Relaxed point defects in Cu2ZnSiSe3S (Cm)

Each is one defect in a periodic cell, named by the atoms that it adds and removes. Nearby atoms may have rearranged, and its site needn't be the most stable one. Unless it was free, the lattice is the bulk crystal's, which may come from another functional.

As in place of one Se atom (AsCu32S16Se47Si16Zn16, charge -1), relaxed in r2SCAN:
128
Lattice="15.3473 0 -0.0064 7.5961 7.7286 -10.9327 -7.5961 7.7286 10.9327" pbc="T T T"
As 11.553 7.726 -9.779
Se 19.246 7.73 -9.674
S 7.501 7.731 -9.572
S 15.183 7.73 -9.582
Zn 9.63 7.73 -8.384
Si 13.343 7.729 -8.374
Zn 17.149 7.727 -8.321
Si 21.112 7.728 -8.316
Se 9.545 5.693 -6.912
Se 17.227 5.694 -6.911
Se 5.714 5.9 -6.911
Se 13.4 5.913 -6.909
Se 13.403 9.549 -6.909
Se 5.718 9.561 -6.912
Se 9.546 9.773 -6.911
Se 17.226 9.765 -6.912
Cu 7.628 5.677 -5.477
Cu 15.289 5.676 -5.476
Cu 11.465 5.917 -5.494
Cu 19.136 5.914 -5.474
Cu 11.468 9.54 -5.492
Cu 19.137 9.542 -5.476
Cu 7.627 9.779 -5.477
Cu 15.29 9.78 -5.475
Se 3.948 3.869 -4.211
Se 11.617 3.872 -4.213
Se 7.78 7.731 -4.218
Se 15.453 7.731 -4.22
Se 3.947 11.592 -4.213
Se 11.615 11.591 -4.209
S 7.545 3.871 -4.137
S 15.207 3.867 -4.133
S 3.7 7.731 -4.128
S 11.367 7.73 -4.143
S 7.544 11.588 -4.134
S 15.204 11.593 -4.132
Zn 17.21 3.847 -2.85
Zn 13.369 7.726 -2.86
Zn 17.21 11.606 -2.851
Si 5.808 3.857 -2.838
Zn 9.544 3.858 -2.848
Si 13.468 3.86 -2.841
Zn 5.708 7.726 -2.84
Si 9.634 7.727 -2.845
Si 17.302 7.728 -2.845
Si 5.806 11.595 -2.839
Zn 9.542 11.596 -2.844
Si 13.466 11.595 -2.839
Se 13.434 5.698 -1.452
Se 13.427 9.76 -1.452
Se 1.93 1.836 -1.446
Se 9.589 1.833 -1.446
Se 13.435 2.035 -1.443
Se 5.74 2.055 -1.432
Se 5.761 5.697 -1.445
Se 1.915 5.897 -1.45
Se 9.591 5.897 -1.45
Se 1.915 9.563 -1.449
Se 9.592 9.56 -1.448
Se 5.756 9.759 -1.446
Se 5.743 13.401 -1.437
Se 13.434 13.424 -1.441
Se 1.922 13.619 -1.447
Se 9.584 13.627 -1.446
Cu 0.006 1.799 0.005
Cu 7.655 1.799 0
Cu 11.501 2.045 -0.006
Cu 3.824 5.685 -0.009
Cu 11.503 5.675 -0.008
Cu 7.665 5.909 0.003
Cu 15.339 5.906 -0.001
Cu 7.663 9.545 0.002
Cu 15.335 9.546 -0.002
Cu 3.819 9.767 -0.007
Cu 11.5 9.779 -0.005
Cu 3.829 13.417 0.049
Cu 11.498 13.409 -0.006
Cu 0 13.655 0.006
Cu 7.651 13.654 0.001
Cu 3.831 2.033 0.054
Se 0.143 3.862 1.266
S 3.73 3.89 1.344
Se 7.812 3.861 1.26
S 11.409 3.864 1.334
S -0.098 7.729 1.34
Se 3.98 7.729 1.258
S 7.576 7.729 1.34
Se 11.654 7.729 1.255
Se 0.144 11.598 1.263
S 3.726 11.569 1.342
Se 7.81 11.599 1.261
S 11.411 11.595 1.336
Zn 5.721 3.823 2.643
Si 2.002 3.861 2.644
Si 9.664 3.86 2.628
Zn 13.418 3.857 2.619
Zn 1.908 7.727 2.635
Si 5.831 7.729 2.632
Zn 9.576 7.727 2.631
Si 13.509 7.727 2.627
Si 2 11.597 2.645
Zn 5.717 11.635 2.643
Si 9.664 11.596 2.627
Zn 13.42 11.596 2.622
Se 1.957 5.706 4.03
Se 9.633 5.695 4.023
Se -1.878 5.899 4.024
Se 5.793 5.897 4.015
Se -1.879 9.558 4.026
Se 5.793 9.566 4.015
Se 1.954 9.754 4.028
Se 9.627 9.765 4.021
Cu 0.031 5.681 5.472
Cu 7.699 5.678 5.464
Cu 3.869 5.912 5.467
Cu 11.541 5.916 5.466
Cu 3.867 9.542 5.467
Cu 11.537 9.54 5.466
Cu 0.028 9.772 5.472
Cu 7.695 9.777 5.463
Se 0.168 7.731 6.742
Se 7.85 7.732 6.722
S -3.897 7.73 6.816
S 3.777 7.729 6.808
Zn -1.908 7.728 8.139
Si 2.032 7.728 8.098
Zn 5.781 7.727 8.096
Si 9.705 7.726 8.104

As in place of one Se atom (AsCu32S16Se47Si16Zn16, charge +1), relaxed in r2SCAN:
128
Lattice="15.3473 0 -0.0064 7.5961 7.7286 -10.9327 -7.5961 7.7286 10.9327" pbc="T T T"
As 11.541 7.742 -9.755
Se 19.24 7.729 -9.673
S 7.493 7.734 -9.577
S 15.191 7.727 -9.58
Zn 9.582 7.714 -8.374
Si 13.375 7.707 -8.354
Zn 17.162 7.721 -8.304
Si 21.1 7.723 -8.311
Se 9.543 5.697 -6.901
Se 17.234 5.693 -6.903
Se 5.714 5.896 -6.908
Se 13.4 5.901 -6.902
Se 13.393 9.542 -6.909
Se 5.717 9.562 -6.905
Se 9.548 9.752 -6.901
Se 17.226 9.762 -6.903
Cu 7.629 5.679 -5.472
Cu 15.301 5.683 -5.475
Cu 3.794 5.917 -5.462
Cu 11.463 5.917 -5.482
Cu 11.471 9.546 -5.478
Cu 19.14 9.534 -5.472
Cu 7.627 9.773 -5.465
Cu 15.292 9.772 -5.469
Se 3.945 3.868 -4.212
Se 11.61 3.874 -4.21
Se 7.774 7.727 -4.206
Se 15.457 7.728 -4.205
Se 3.94 11.591 -4.207
Se 11.612 11.594 -4.212
S 7.542 3.874 -4.133
S 15.205 3.871 -4.136
S 3.704 7.729 -4.117
S 11.372 7.73 -4.133
S 7.535 11.591 -4.126
S 15.208 11.592 -4.132
Zn 17.207 3.862 -2.861
Si 5.802 3.862 -2.843
Zn 9.539 3.862 -2.838
Si 13.467 3.861 -2.838
Zn 5.704 7.724 -2.831
Si 9.635 7.726 -2.833
Zn 13.374 7.724 -2.841
Si 17.307 7.72 -2.832
Si 5.791 11.585 -2.833
Zn 9.542 11.591 -2.834
Si 13.466 11.589 -2.834
Zn 17.208 11.58 -2.847
Se 1.912 1.839 -1.452
Se 1.906 13.627 -1.453
Se 9.591 1.831 -1.445
Se 5.762 2.045 -1.449
Se 13.426 2.032 -1.446
Se 5.765 5.696 -1.442
Se 13.433 5.696 -1.444
Se 1.919 5.89 -1.436
Se 9.596 5.897 -1.441
Se 1.923 9.559 -1.43
Se 9.597 9.56 -1.44
Se 5.762 9.76 -1.435
Se 13.429 9.761 -1.443
Se 5.764 13.428 -1.439
Se 13.429 13.427 -1.445
Se 9.594 13.627 -1.447
Cu 7.669 1.799 0.002
Cu 15.337 1.805 -0.003
Cu 3.832 2.024 0.007
Cu 11.5 2.045 -0.002
Cu 3.84 5.661 0.009
Cu 11.508 5.676 -0.002
Cu 7.67 5.911 0.004
Cu 15.338 5.91 0
Cu 7.673 9.546 0.005
Cu 15.34 9.545 -0.001
Cu 3.835 9.798 0.017
Cu 11.503 9.777 0.002
Cu 3.83 13.422 0
Cu 11.503 13.407 -0.003
Cu 7.671 13.653 0.004
Cu 15.336 13.654 -0.003
Se 3.98 7.732 1.249
Se 0.137 3.861 1.261
S 3.743 3.851 1.345
Se 7.819 3.861 1.255
S 11.41 3.863 1.335
S -0.1 7.73 1.339
S 7.582 7.73 1.339
Se 11.655 7.728 1.26
Se 0.14 11.602 1.258
Se 7.817 11.599 1.26
S 11.412 11.595 1.338
S 3.742 11.613 1.358
Si 1.984 3.843 2.639
Zn 5.754 3.835 2.648
Si 9.67 3.859 2.631
Zn 13.41 3.861 2.624
Zn 1.897 7.722 2.627
Si 5.842 7.72 2.631
Zn 9.582 7.724 2.633
Si 13.509 7.725 2.629
Si 9.67 11.592 2.633
Zn 13.412 11.591 2.626
Si 1.979 11.603 2.652
Zn 5.756 11.612 2.656
Se 1.967 5.69 4.021
Se 9.637 5.693 4.024
Se -1.872 5.896 4.027
Se 5.795 5.891 4.02
Se -1.874 9.559 4.028
Se 5.793 9.553 4.02
Se 1.959 9.751 4.019
Se 9.63 9.761 4.025
Cu 0.044 5.672 5.467
Cu 7.707 5.674 5.461
Cu -3.8 5.909 5.469
Cu 3.869 5.915 5.469
Cu 11.545 9.541 5.46
Cu 3.868 9.551 5.466
Cu 0.037 9.781 5.47
Cu 7.7 9.782 5.462
Se 0.181 7.728 6.719
Se 7.853 7.729 6.712
S -3.893 7.728 6.804
S 3.78 7.734 6.799
Zn -1.896 7.733 8.099
Si 2.036 7.727 8.095
Zn 5.781 7.728 8.092
Si 9.708 7.733 8.082

As in place of one Se atom (AsCu32S16Se47Si16Zn16, atomic moments summing to 0.8 μB), relaxed in r2SCAN:
128
Lattice="15.3473 0 -0.0064 7.5961 7.7286 -10.9327 -7.5961 7.7286 10.9327" pbc="T T T"
As 11.539 7.736 -9.751
Se 19.245 7.73 -9.673
S 7.494 7.73 -9.573
S 15.19 7.728 -9.577
Zn 9.585 7.712 -8.365
Si 13.379 7.715 -8.351
Zn 17.166 7.724 -8.309
Si 21.104 7.727 -8.311
Se 9.541 5.694 -6.896
Se 17.229 5.693 -6.908
Se 5.711 5.9 -6.909
Se 13.401 5.907 -6.903
Se 13.394 9.542 -6.91
Se 5.714 9.561 -6.906
Se 9.545 9.756 -6.904
Se 17.224 9.763 -6.908
Cu 7.619 5.679 -5.468
Cu 15.299 5.68 -5.47
Cu 11.466 5.917 -5.481
Cu 19.135 5.915 -5.471
Cu 11.466 9.542 -5.479
Cu 19.134 9.536 -5.472
Cu 7.623 9.774 -5.467
Cu 15.29 9.774 -5.471
Se 3.948 3.868 -4.211
Se 11.615 3.874 -4.21
Se 7.776 7.729 -4.205
Se 15.457 7.73 -4.208
Se 3.942 11.593 -4.207
Se 11.614 11.593 -4.212
S 7.54 3.871 -4.133
S 15.205 3.867 -4.134
S 3.701 7.729 -4.121
S 11.372 7.73 -4.133
S 7.537 11.591 -4.128
S 15.205 11.593 -4.133
Zn 17.209 3.866 -2.86
Zn 17.208 11.585 -2.852
Si 5.804 3.863 -2.842
Zn 9.542 3.861 -2.842
Si 13.468 3.862 -2.838
Zn 5.703 7.726 -2.835
Si 9.635 7.727 -2.837
Zn 13.374 7.727 -2.845
Si 17.307 7.726 -2.836
Si 5.796 11.59 -2.836
Zn 9.543 11.593 -2.837
Si 13.466 11.592 -2.837
Se 1.908 1.838 -1.456
Se 1.897 13.631 -1.456
Se 9.591 1.83 -1.447
Se 5.764 2.045 -1.45
Se 13.427 2.034 -1.446
Se 5.762 5.696 -1.442
Se 13.432 5.696 -1.446
Se 1.917 5.895 -1.44
Se 9.594 5.898 -1.446
Se 1.919 9.562 -1.435
Se 9.595 9.56 -1.444
Se 5.759 9.764 -1.439
Se 13.428 9.764 -1.446
Se 5.769 13.427 -1.445
Se 13.427 13.425 -1.445
Se 9.592 13.629 -1.448
Cu 7.666 1.797 0.004
Cu 15.334 1.801 0
Cu 3.828 2.019 0
Cu 11.498 2.044 -0.003
Cu 3.833 5.66 0.01
Cu 11.503 5.675 -0.003
Cu 7.67 5.911 0.001
Cu 15.336 5.907 -0.001
Cu 7.67 9.544 0.003
Cu 15.335 9.547 0
Cu 3.83 9.802 0.014
Cu 11.501 9.779 -0.001
Cu 3.823 13.421 -0.009
Cu 11.499 13.408 -0.001
Cu 7.671 13.654 0.007
Cu 15.329 13.653 0.002
Se 3.98 7.735 1.248
S 3.745 3.845 1.343
Se 0.14 3.859 1.263
Se 7.82 3.861 1.253
S 11.409 3.862 1.334
S -0.099 7.729 1.338
S 7.578 7.729 1.338
Se 11.655 7.73 1.256
Se 0.143 11.602 1.262
Se 7.819 11.599 1.257
S 11.411 11.595 1.337
S 3.742 11.618 1.358
Si 1.989 3.841 2.639
Zn 5.755 3.834 2.645
Si 9.669 3.859 2.629
Zn 13.41 3.857 2.622
Zn 1.9 7.724 2.628
Si 5.839 7.725 2.629
Zn 9.581 7.727 2.629
Si 13.509 7.727 2.626
Si 9.67 11.595 2.63
Zn 13.413 11.596 2.625
Si 1.983 11.606 2.653
Zn 5.758 11.618 2.655
Se 1.966 5.688 4.018
Se 9.633 5.694 4.02
Se -1.875 5.898 4.023
Se 5.791 5.895 4.015
Se -1.876 9.559 4.024
Se 5.791 9.557 4.018
Se 1.961 9.756 4.019
Se 9.629 9.764 4.021
Cu 0.039 5.673 5.466
Cu 7.701 5.674 5.46
Cu 3.867 5.913 5.468
Cu 11.543 5.911 5.459
Cu 3.866 9.548 5.469
Cu 11.541 9.542 5.459
Cu 0.034 9.78 5.466
Cu 7.698 9.781 5.46
Se 0.184 7.73 6.721
Se 7.852 7.73 6.713
S -3.894 7.728 6.804
S 3.781 7.732 6.802
Zn -1.893 7.734 8.097
Si 2.039 7.728 8.095
Zn 5.781 7.728 8.095
Si 9.707 7.734 8.08
